Relaxed structures: amorphous Si82B9Sr9 oxynitride with 59% N

A learned potential made each cell by melting and quenching, and DFT then relaxed it at 0 K.

A cell of the glass, with its volume free (B4N34O24Si33Sr3), relaxed in r2SCAN+rVV10:
98
Lattice="10.5861 0 0 0 10.5861 0 0 0 10.5861" pbc="T T T"
Si 6.396 4.785 0.045
N 0.422 0.047 0.329
O 0.224 2.443 0.332
N 5.672 3.272 0.394
N 8.514 6.901 0.411
Si 3.888 2.885 0.483
O 8.247 2.404 0.562
Si 3.979 5.736 0.62
N 3.465 7.361 0.754
N 8.098 9.701 0.796
N 9.437 4.854 0.853
B 0.697 1.246 0.959
N 5.989 0.812 1.105
Si 9.598 3.224 1.076
Si 6.443 9.772 1.18
Si 6.734 2.285 1.308
B 8.325 5.763 1.324
N 7.022 5.249 1.666
O 1.095 7.898 1.915
Si 2.767 8.396 2.031
N 3.15 9.991 2.038
O 3.531 2.455 2.098
N 4.501 5.243 2.142
N 1.141 1.297 2.421
Sr 10.015 9.57 2.491
Si 2.859 0.937 2.571
O 9.811 3.016 2.639
B 5.831 5.252 2.559
O 6.287 9.001 2.594
N 7.166 2.53 2.946
N 1.041 5.338 3.327
Si 1.187 6.965 3.302
Si 0.146 2.084 3.565
N 2.742 7.646 3.645
O 6.142 4.911 3.922
O 8.856 4.899 3.942
Si 7.491 3.982 3.956
Sr 3.303 4.215 3.975
N 9.513 1.008 4.195
O 3.192 1.185 4.216
Si 7.792 1.522 4.188
Si 6.255 9.234 4.186
O 10.531 7.629 4.255
Si 10.482 4.745 4.387
N 4.682 9.44 4.706
N 7.117 0.045 4.785
N 0.591 3.181 4.836
O 7.033 7.922 4.798
Si 3.439 8.315 5.036
N 7.683 2.887 5.251
Si 3.809 0.177 5.362
Si 9.846 0.519 5.812
Si 10.271 7.209 5.822
O 10.47 9.646 5.782
N 10.469 5.521 5.937
N 2.624 9.612 5.945
O 3.848 7.059 5.969
B 7.343 10.468 6.234
O 4.663 1.176 6.331
O 0.612 1.245 6.421
Si 7.212 7.815 6.438
Si 0.624 2.834 6.559
N 8.447 0.809 6.797
Si 8.101 2.584 6.837
N 8.87 7.588 6.78
Si 1.202 9.392 6.814
N 6.696 9.401 6.947
O 6.19 6.669 7.028
N 0.795 7.755 7.094
N 9.627 3.287 7.35
Si 4.59 6.84 7.418
Si 10.514 4.815 7.51
N 1.504 3.9 7.647
Si 5.236 1.838 7.735
O 6.702 2.653 7.678
O 4.127 3.006 8.018
O 3.744 5.569 7.975
Si 10.005 7.59 8.137
O 0.954 10.244 8.185
Si 3.092 4.176 8.546
N 4.577 8.185 8.469
Si 5.954 9.341 8.58
N 10.049 5.926 8.7
N 5.623 0.507 8.766
O 7.3 8.511 9.163
Sr 8.943 0.787 9.451
O 7.619 4.809 9.518
N 9.951 8.655 9.46
Si 0.869 9.613 9.711
O 2.346 8.982 9.79
Si 9.011 5.59 9.967
Si 3.853 8.4 10.029
O 5.317 5.901 10.202
Si 4.864 0.563 10.346
N 3.498 1.471 10.29
N 3.176 4.339 10.332
Si 8.422 8.444 10.351
N 5.183 9.408 10.539

A cell of the glass, with its volume free (B3N35O24Si34Sr4), relaxed in r2SCAN+rVV10:
100
Lattice="10.5425 0 0 0 10.5425 0 0 0 10.5425" pbc="T T T"
N 0.236 3.388 0.321
Si 10.341 5.029 0.295
O 1.743 9.877 0.345
N 2.579 1.974 0.368
N 8.16 2.531 0.6
B 5.772 9.187 0.661
N 7.205 9.342 0.878
O 10.221 0.77 1.028
N 5.335 2.341 1.104
Si 3.87 5.376 1.189
O 5.479 5.394 1.18
N 9.898 8.673 1.174
Si 9.751 2.32 1.28
Si 0.487 9.971 1.473
Si 3.756 2.353 1.586
O 3.267 3.949 1.712
Si 6.888 2.52 1.792
N 0.141 5.67 1.834
N 5.203 9.792 1.872
Si 9.882 7.213 2.136
Si 6.712 5.529 2.259
N 3.129 6.372 2.366
N 8.22 6.683 2.353
Si 6.892 10.174 2.452
N 7.127 4.006 2.747
O 9.942 2.65 2.843
Si 1.493 6.029 2.836
Si 3.857 10.101 2.784
N 7.254 1.194 2.868
N 3.473 1.213 3.067
N 0.99 10.062 3.07
N 5.872 6.8 3.233
N 0.612 7.4 3.402
Si 4.186 7.098 3.529
Si 7.4 7.435 3.627
N 3.345 8.695 3.553
N 7.433 9.121 3.829
Si 1.551 8.735 3.916
O 1.659 4.949 4.088
Sr 9.587 4.486 4.321
Sr 9.762 0.827 4.353
Sr 6.229 2.868 4.698
Si 3.166 1.555 4.789
O 3.514 3.211 4.753
N 3.951 6.212 5.021
O 8.144 6.761 4.982
Si 2.962 4.776 5.07
Si 7.071 9.2 5.54
N 4.183 0.331 5.588
N 1.739 8.685 5.64
O 6.781 0.243 5.684
N 1.81 0.807 5.741
O 5.887 8.023 5.783
N 8.116 3.452 6.229
Si 2.805 9.955 6.181
O 5.964 5.148 6.329
Si 5.157 6.577 6.264
N 0.223 2.831 6.434
O 10.314 6.927 6.42
Si 8.693 7.133 6.498
Si 5.524 0.702 6.617
O 2.524 4.841 6.613
N 8.318 8.819 6.672
O 5.524 2.228 6.929
O 9.128 0.814 6.985
Si 0.886 7.967 6.968
Si 1.373 1.821 7.087
Si 9.262 2.542 7.105
O 2.868 2.602 7.228
Si 7.247 4.508 7.246
B 2.475 3.871 7.55
N 8.062 6.034 7.595
N 3.386 9.168 7.6
B 3.269 7.724 7.727
O 0.151 9.212 7.74
Si 9.201 9.912 7.741
N 4.519 6.964 7.815
O 5.778 10.316 7.944
N 2.018 7.113 7.976
O 9.233 2.782 8.706
N 1.283 1.396 8.82
N 6.854 3.951 8.785
Si 4.557 9.666 8.775
N 2.12 4.159 8.896
Sr 4.81 2.777 9.167
Si 2.109 5.883 9.206
Si 7.958 6.223 9.297
O 8.817 10.088 9.316
O 3.808 0.376 9.445
Si 4.948 6.946 9.491
O 8.643 7.648 9.62
Si 8.165 3.497 9.723
O 6.423 6.448 9.733
Si 1.471 2.839 9.877
Si 2.28 0.578 9.982
O 0.706 6.057 9.952
N 5.017 8.615 10.028
N 3.589 6.033 10.142
N 8.761 5.07 10.249
Si 8.631 8.98 10.528

A cell of the glass, with its volume free (B4N34O23Si32Sr4), relaxed in r2SCAN+rVV10:
97
Lattice="10.6615 0 0 0 10.6615 0 0 0 10.6615" pbc="T T T"
N 3.51 5.415 0.023
O 7.801 5.467 0.049
Sr 1.317 1.543 0.333
N 7.323 0.09 0.418
N 9.473 1.933 0.464
B 2.418 6.285 0.522
Si 4.409 7.959 0.645
O 4.862 9.54 0.644
N 2.703 7.665 0.729
Si 1.416 8.858 0.811
Si 4.74 2.487 0.877
Si 9.199 8.499 0.861
N 5.976 3.671 1.026
O 1.344 5.573 1.024
N 0.026 7.721 1.145
O 9.665 9.993 1.2
Si 8.783 0.696 1.298
B 3.457 4.717 1.302
Si 5.924 10.531 1.305
N 3.38 3.243 1.568
Si 8.092 5.945 1.569
N 7.906 7.685 1.743
O 5.146 1.19 1.768
N 1.76 10.114 1.876
Si 0.339 6.28 2.194
N 5.089 7.474 2.189
N 9.526 5.398 2.325
B 6.197 4.101 2.387
N 7.119 5.118 2.698
N 3.563 5.34 2.676
Si 6.571 8.068 2.759
O 6.502 9.83 2.8
N 8.682 0.817 2.996
Si 3.861 3.732 3.159
O 5.445 3.499 3.412
Si 3.921 6.911 3.427
Si 1.959 9.686 3.463
Si 8.544 4.695 3.612
N 0.984 6.294 3.739
O 0.572 1.921 3.76
N 2.873 8.238 3.807
Si 7.556 0.029 4.009
Si 9.64 1.766 4.095
N 8.639 3.123 4.166
O 2.651 0.34 4.331
O 2.97 2.984 4.254
O 6.537 7.853 4.355
N 0.597 9.159 4.466
Si 1.935 1.761 4.649
O 8.414 9.451 4.608
Si 1.417 7.618 4.691
N 6.652 1.042 5.002
O 8.36 5.455 4.988
N 4.452 6.43 5.102
Si 9.789 8.941 5.331
Si 7.752 2.269 5.496
Sr 1.795 4.793 5.574
Si 5.849 7.287 5.714
N 9.253 1.321 5.752
N 9.811 7.396 5.892
Sr 4.545 0.323 6.171
O 1.84 2.109 6.192
Si 8.599 6.385 6.248
N 1.936 7.244 6.295
O 10.66 3.673 6.516
Si 3.563 7.059 6.553
O 7.071 6.825 6.657
N 7.619 3.348 6.823
N 4.875 8.208 6.855
O 9.767 9.617 6.858
Si 9.608 0.506 7.247
Si 9.247 3.899 7.402
N 4.963 2.473 7.501
Si 0.815 2.499 7.637
O 9.092 5.518 7.587
O 0.439 0.894 7.749
O 3.629 5.986 7.85
Si 6.348 3.311 8.032
Sr 0.108 7.756 8.2
Si 5.007 8.764 8.525
N 8.588 0.589 8.648
Si 3.743 2.494 8.619
N 9.97 3 8.629
N 3.687 9.856 8.566
N 2.147 2.797 8.674
O 6.428 9.57 8.679
N 5.717 4.711 9.015
B 2.528 9.692 9.198
Si 4.471 5.849 9.273
N 7.36 2.936 9.423
Si 7.742 10.042 9.516
Si 8.868 2.111 9.571
N 4.937 7.471 9.709
O 8.671 8.682 9.92
N 1.376 9.499 9.851
O 4.315 1.993 10.069
Si 6.788 4.256 10.293

A cell of the glass, with its volume free (B4N34O24Si33Sr3), relaxed in r2SCAN+rVV10:
98
Lattice="10.4707 0 0 0 10.4707 0 0 0 10.4707" pbc="T T T"
Sr 6.838 5.876 0.158
O 7.981 9.518 0.458
N 1.662 0.377 0.636
Si 3.376 0.193 0.724
Si 0.124 1.125 0.685
N 3.297 8.9 0.718
N 0.491 2.743 0.936
Si 1.726 3.943 0.948
Si 0.85 6.79 0.9
N 5.122 3.129 1.023
Si 9.716 3.905 0.962
N 0.429 5.137 0.964
N 9.965 7.86 0.98
B 8.519 9.986 1.645
N 9.256 0.792 1.718
N 4.376 0.58 2.101
N 2.869 4.469 2.133
O 8.735 3.422 2.179
Si 5.414 1.926 2.334
Si 4.526 4.196 2.267
Si 2.892 8.321 2.318
O 5.408 5.584 2.393
O 7.693 6.653 2.381
N 1.878 6.969 2.395
Si 9.062 7.672 2.531
O 8.421 9.179 2.745
Si 8.541 1.911 2.822
N 6.923 1.33 3.021
N 4.408 8.269 3.183
Si 2.224 5.509 3.388
N 2.457 9.725 3.429
N 4.873 3.082 3.514
Si 6.675 5.893 3.482
Si 4.21 9.982 3.451
O 9.807 7.077 3.795
N 7.188 4.467 4.134
N 1.069 4.577 4.148
O 1.732 1.779 4.315
O 9.12 1.893 4.375
Si 1.517 0.191 4.472
O 10.415 10.208 4.531
O 5.177 0.045 4.635
Si 6.648 0.777 4.705
N 3.357 6.047 4.708
Si 4.503 7.419 4.672
Si 5.965 3.528 4.759
N 6.115 6.85 4.828
Si 1.474 3.236 5.067
Sr 9.337 4.778 5.132
Sr 1.049 7.76 5.337
Si 9.347 0.615 5.456
O 6.464 2.162 5.524
N 7.811 10.371 5.631
O 2.793 3.552 5.933
O 4.104 8.391 5.961
O 1.898 10.096 5.986
N 5.212 4.279 6.081
Si 3.618 4.912 6.106
O 0.301 3.003 6.182
Si 6.781 6.868 6.439
O 8.374 6.632 6.45
N 6.442 8.388 7.003
N 9.928 0.875 7.056
Si 4.927 9.174 7.29
Si 7.401 9.752 7.253
O 3.836 0.274 7.352
B 0.303 2.118 7.363
O 0.155 7.569 7.391
Si 2.185 0.184 7.48
Si 6.016 4.099 7.567
O 1.663 1.673 7.732
O 7.611 3.677 7.722
N 3.328 5.647 7.66
N 6.132 5.881 7.816
N 6.042 0.082 7.889
O 9.762 5.171 7.907
Si 9.351 6.771 7.857
B 9.629 0.171 8.298
Si 4.678 6.55 8.348
Si 4.914 1.175 8.398
N 8.689 9.597 8.36
O 10.125 2.764 8.493
N 5.128 2.933 8.541
Si 9.028 3.895 8.543
N 4.26 8.182 8.584
N 1.965 9.611 8.84
Si 2.851 5.434 9.34
N 8.481 7.109 9.256
N 10.33 0.34 9.609
Si 2.857 8.33 9.609
B 1.201 10.363 9.802
N 4.066 1.144 9.91
O 4.442 5.866 9.855
Si 8.859 8.598 9.885
Si 4.217 2.879 10.033
N 2.733 3.855 9.999
N 1.963 6.822 9.956
O 8.654 4.078 10.161

A cell of the glass, with its volume free (B3N35O24Si34Sr4), relaxed in r2SCAN+rVV10:
100
Lattice="10.7884 0 0 0 10.7884 0 0 0 10.7884" pbc="T T T"
Si 0.054 4.977 0.06
N 4.228 0.559 0.295
Sr 9.961 0.021 0.427
Si 2.847 1.659 0.362
Sr 7.978 6.906 0.368
Si 8.519 3.14 0.484
O 9.295 4.614 0.49
N 6.894 3.75 0.79
O 1.637 0.714 1.021
N 3.146 3.027 1.341
O 0.57 5.859 1.295
Si 3.777 4.749 1.394
N 8.921 1.989 1.585
N 0.439 9.176 1.802
Si 4.497 10.698 1.839
N 8.45 9.274 2.036
O 5.715 9.658 2.05
N 2.969 5.94 2.221
Si 1.536 10.334 2.249
Si 6.533 4.221 2.406
O 3.157 9.896 2.39
O 9.413 6.95 2.544
N 4.896 4.158 2.635
Si 9.875 8.587 2.617
O 7.199 5.73 2.689
Si 1.385 5.795 2.737
O 4.737 1.238 2.755
Si 3.999 2.7 2.821
Si 7.174 9.877 2.868
Si 8.239 2.017 3.094
N 0.894 4.262 3.419
O 7.214 3.243 3.459
O 1.094 0.348 3.613
N 7.276 0.68 3.563
Si 8.496 6.158 3.643
Sr 3.921 7.761 3.704
O 9.445 2.33 4.125
N 1.28 6.904 4.167
O 10.198 8.657 4.218
N 3.111 2.557 4.272
Si 10.302 3.676 4.326
O 9.256 4.926 4.312
N 6.576 9.34 4.479
B 0.704 8.208 4.567
Si 1.905 3.719 4.673
O 7.943 7.075 4.846
Si 6.299 0.231 4.901
Si 0.907 10.631 5.177
O 4.713 0.583 5.369
N 1.465 9.087 5.361
N 0.548 3.124 5.592
N 2.698 4.906 5.595
Si 7.426 8.393 5.614
Si 3.425 1.628 5.66
Si 2.022 6.5 5.761
N 10.246 0.499 6.003
O 3.367 7.369 6.023
N 1.961 0.868 6.213
N 7.06 0.551 6.432
Si 0.464 1.773 6.639
O 6.172 8.018 6.623
N 8.606 9.063 6.702
Si 8.83 10.755 6.754
N 3.827 2.734 6.956
O 6.656 5.397 6.962
Si 3.028 4.291 7.139
N 0.909 6.455 7.077
B 6.059 0.613 7.363
N 9.411 4.432 7.434
Sr 2.91 9.21 7.437
Si 6.364 6.843 7.678
Si 0.129 5.082 7.789
Si 8.012 5.084 7.895
N 1.544 4.021 7.963
O 4.008 5.115 8.121
O 8.087 6.853 8.163
Si 9.171 8.357 8.249
N 5.085 0.584 8.311
N 0.028 1.918 8.34
N 8.733 0.56 8.385
Si 4.108 2.129 8.498
N 10.777 8.522 8.666
B 9.453 1.763 8.81
Si 1.007 7.17 8.767
O 5.382 7.08 8.925
Si 1.235 2.869 9.123
O 7.14 4.786 9.298
Si 3.945 6.259 9.328
N 2.637 7.285 9.269
N 0.069 5.838 9.405
N 2.657 1.966 9.457
Si 7.738 10.438 9.462
N 5.319 2.683 9.58
N 8.193 8.896 9.558
O 8.902 2.523 9.791
Si 5.575 1.051 10.136
Si 5.918 4.143 10.232
N 6.99 0.447 10.65
O 0.74 3.491 10.554
N 4.599 5.242 10.686

A cell of the glass, with its volume free (B4N34O24Si33Sr3), relaxed in r2SCAN+rVV10:
98
Lattice="10.5091 0 0 0 10.5091 0 0 0 10.5091" pbc="T T T"
N 9.925 1.569 0.116
N 3.709 3.099 0.11
N 9.031 8.83 0.075
O 2.311 7.879 0.178
N 5.522 0.968 0.459
O 6.345 3.466 1.008
Si 0.664 1.27 1.124
N 8.406 5.304 1.333
N 5.295 6.382 1.414
N 0.829 10.095 1.424
B 3.144 2.79 1.46
Sr 7.724 0.972 1.58
N 2.353 1.519 1.569
Si 9.936 9.054 1.605
Si 1.818 7.6 1.705
N 0.072 7.44 1.858
N 2.299 6.053 2.124
Si 7.285 4.158 2.208
Si 3.934 5.589 2.203
Si 9.722 5.932 2.289
Si 2.234 10.375 2.405
N 3.284 3.86 2.455
N 0.165 4.494 2.634
N 2.808 8.753 2.572
O 0.027 1.878 2.769
N 8.182 2.936 2.885
Si 1.801 4.674 3.025
N 9.379 9.92 3.018
Si 5.923 6.445 3.105
Si 9.689 3.263 3.401
N 6.422 4.905 3.434
N 4.326 6.478 3.732
Si 10.475 0.513 3.753
O 9.109 6.18 3.784
N 6.843 7.708 3.788
O 6.994 10.152 3.939
N 1.667 0.362 4.031
Si 3.542 8.023 4.02
B 6.2 9.012 3.995
N 4.835 9.235 4.341
O 3.768 1.433 4.563
O 1.879 4.519 4.691
Si 8.188 7.114 4.712
B 2.377 1.321 4.848
Si 8.451 9.953 4.761
O 9.086 8.438 5.018
N 9.537 0.735 5.148
N 9.913 3.311 5.133
O 2.41 7.816 5.088
Si 4.583 0.167 5.271
Sr 5.022 4.159 5.35
Si 0.939 3.706 5.769
N 1.774 2.124 5.96
O 5.652 0.893 6.235
Si 9.276 2.08 6.23
O 8.006 6.447 6.153
Sr 0.586 8.191 6.301
O 7.76 9.996 6.298
O 3.504 10.179 6.325
N 7.708 2.211 6.966
O 3.893 5.799 7.033
Si 7 0.613 7.14
O 0.592 4.653 7.079
O 5.909 7.441 7.295
Si 1.287 1.342 7.433
O 6.822 4.814 7.381
O 1.482 10.221 7.564
N 10.229 1.924 7.702
Si 7.292 6.541 7.686
Si 3.104 9.833 7.813
Si 4.452 7.112 7.858
B 3.066 5.178 7.952
N 3.116 8.17 7.99
Si 7.254 3.427 8.147
O 3.233 3.845 8.063
N 8.374 7.946 8.271
O 2.297 1.613 8.688
Si 0.615 5.04 8.733
N 2.08 5.882 8.742
N 6.921 10.487 8.735
O 0.603 8.128 8.796
O 4.149 10.343 8.918
O 5.938 2.871 8.96
N 8.58 3.673 9.243
Si 2.081 7.508 9.162
Si 9.974 2.603 9.336
Si 2.566 3.058 9.36
O 4.56 6.588 9.398
Si 9.648 7.681 9.377
Si 7.639 9.036 9.394
N 9.894 5.974 9.512
N 7.11 6.098 9.536
N 0.915 3.602 9.577
Si 5.518 10.285 9.815
Si 8.436 5.201 10.123
N 6.148 8.655 10.237
Si 5.832 6.923 10.382
Si 5.388 2.575 10.499
